Relaxed structures from a DFT study of the aqueous equilibrium [VO2Cl2]⁻ + H2O ⇌ [VO2Cl2(OH)]²⁻ + H⁺

They can include metastable forms and fragments. Learned potentials proposed many of the starting structures.

A dissolved species (2 Cl, 1 H, 3 O and 1 V atoms, charge -2, singlet), relaxed in B3LYP-D4 in a continuum of water:
7
pbc="F F F"
V 0.326 -0.103 0.294
Cl 0.851 1.189 -1.807
Cl -0.732 -1.332 2.079
O -1.423 -0.024 -0.447
O 1.422 -1.25 -0.072
O 0.966 1.058 1.239
H -1.409 0.462 -1.287

A dissolved species with 12 outer waters (2 Cl, 25 H, 15 O and 1 V atoms, charge -2, singlet), relaxed in B3LYP-D4 in a continuum of water:
43
pbc="F F F"
V 1.234 -0.914 -0.01
Cl 1.991 0.42 -2.186
Cl 0.369 -2.272 1.723
O 0.302 -1.907 -1.237
O 2.814 -1.208 0.286
O 0.744 0.527 0.582
H -0.005 -1.51 -2.087
O -3.684 -2.616 1.501
H -3.262 -1.799 1.862
H -4.604 -2.369 1.328
O 0.117 3.029 -2.011
H 0.452 3.655 -2.67
H 0.665 2.224 -2.135
O 4.552 0.746 1.304
H 4.303 1.484 0.704
H 3.963 0.017 1.013
O -0.707 -0.673 -3.545
H -0.022 0.007 -3.418
H -1.494 -0.357 -3.035
O 1.159 3.29 0.585
H 0.737 3.38 -0.299
H 1.039 2.335 0.774
O -2.379 -2.7 -0.962
H -1.421 -2.509 -0.848
H -2.777 -2.712 -0.062
O 4.109 -3.397 -0.837
H 3.655 -2.618 -0.443
H 5.053 -3.211 -0.719
O -2.882 -0.157 -1.949
H -2.561 0.408 -1.212
H -2.809 -1.076 -1.593
O 3.652 2.676 -0.536
H 3.282 2.008 -1.148
H 2.848 3.022 -0.083
O -2.221 -0.462 2.387
H -2.207 0.214 1.667
H -1.374 -0.94 2.277
O -2.376 0.752 4.871
H -2.33 0.31 3.991
H -3.158 0.371 5.296
O -1.88 1.248 0.249
H -0.909 1.076 0.285
H -1.978 2.208 0.339

A dissolved species with 12 outer waters (2 Cl, 27 H, 16 O and 1 V atoms, charge -2, singlet), relaxed in B3LYP-D4 in a continuum of water:
46
pbc="F F F"
V 0.493 -0.248 1.68
Cl 2.174 -0.373 -0.103
Cl 1.486 2.345 1.98
O -0.866 0.533 2.766
O 1.54 -0.735 2.804
O -0.347 -1.581 1.249
O -0.655 0.876 -0.034
H -0.507 1.241 3.323
H -1.562 1.054 0.307
H -0.369 1.739 -0.423
O -3.025 1.26 1.356
H -2.322 1.037 2.022
H -3.211 2.2 1.492
O -2.704 -1.847 -0.263
H -2.365 -1.467 -1.099
H -1.943 -1.727 0.348
O 0.107 1.564 -3.7
H 1.047 1.523 -3.405
H -0.309 0.759 -3.317
O 2.398 3.66 -0.713
H 2.225 3.262 0.173
H 2.836 4.507 -0.544
O -2.33 -1.474 3.923
H -1.789 -0.739 3.544
H -2.167 -2.217 3.323
O -1.101 -0.598 -2.316
H -0.444 -1.333 -2.301
H -0.903 -0.084 -1.495
O -2.653 -4.562 -0.525
H -2.758 -3.576 -0.484
H -2.763 -4.788 -1.461
O 2.676 1.595 -2.595
H 2.673 2.412 -2.051
H 2.533 0.898 -1.924
O 0.87 -2.557 -2.049
H 1.395 -1.919 -1.523
H 0.558 -3.198 -1.366
O 0.038 -4.106 0.111
H -0.075 -3.275 0.623
H -0.882 -4.379 -0.107
O -0.258 3.197 -1.434
H -0.205 2.719 -2.294
H 0.658 3.506 -1.267
O 4.369 1.283 2.757
H 4.962 2.008 2.512
H 3.475 1.604 2.501

A dissolved species with 12 outer waters (2 Cl, 27 H, 16 O and 1 V atoms, charge -2, singlet), relaxed in B3LYP-D4 in a continuum of water:
46
pbc="F F F"
V -0.384 0.277 0.263
Cl -0.073 0.2 -2.241
Cl 1.055 2.636 -0.093
O -0.7 1.056 1.902
O 1.014 -0.529 0.503
O -1.558 -0.853 0.272
O -1.945 1.796 -0.486
H 0.042 1.605 2.2
H -1.46 2.549 -0.862
H -2.514 1.423 -1.217
O -2.112 3.976 3.467
H -1.232 4.133 3.06
H -2.636 3.518 2.773
O -3.65 2.645 1.531
H -3.049 2.349 0.807
H -4.281 3.24 1.1
O 3.008 0.822 -2
H 2.1 0.55 -2.252
H 2.826 1.437 -1.264
O 1.58 -2.981 -0.642
H 1.363 -2.107 -0.243
H 0.974 -3.052 -1.409
O 4.054 -1.662 -1.232
H 3.248 -2.217 -1.155
H 3.717 -0.786 -1.532
O 3.599 -0.86 1.427
H 3.948 -1.152 0.555
H 2.67 -0.625 1.207
O 0.449 4.464 2.405
H 0.643 3.925 1.603
H 0.535 5.383 2.11
O -0.833 -3.489 1.013
H 0.027 -3.551 0.557
H -1.135 -2.583 0.791
O -3.077 -1.982 -1.714
H -2.37 -2.423 -2.224
H -2.596 -1.647 -0.924
O 3.203 -3.281 2.703
H 3.454 -3.158 3.63
H 3.363 -2.401 2.281
O -3.582 0.678 -2.322
H -3.407 -0.291 -2.225
H -3.278 0.896 -3.217
O -0.451 -2.875 -2.669
H -0.24 -3.154 -3.573
H -0.311 -1.901 -2.664
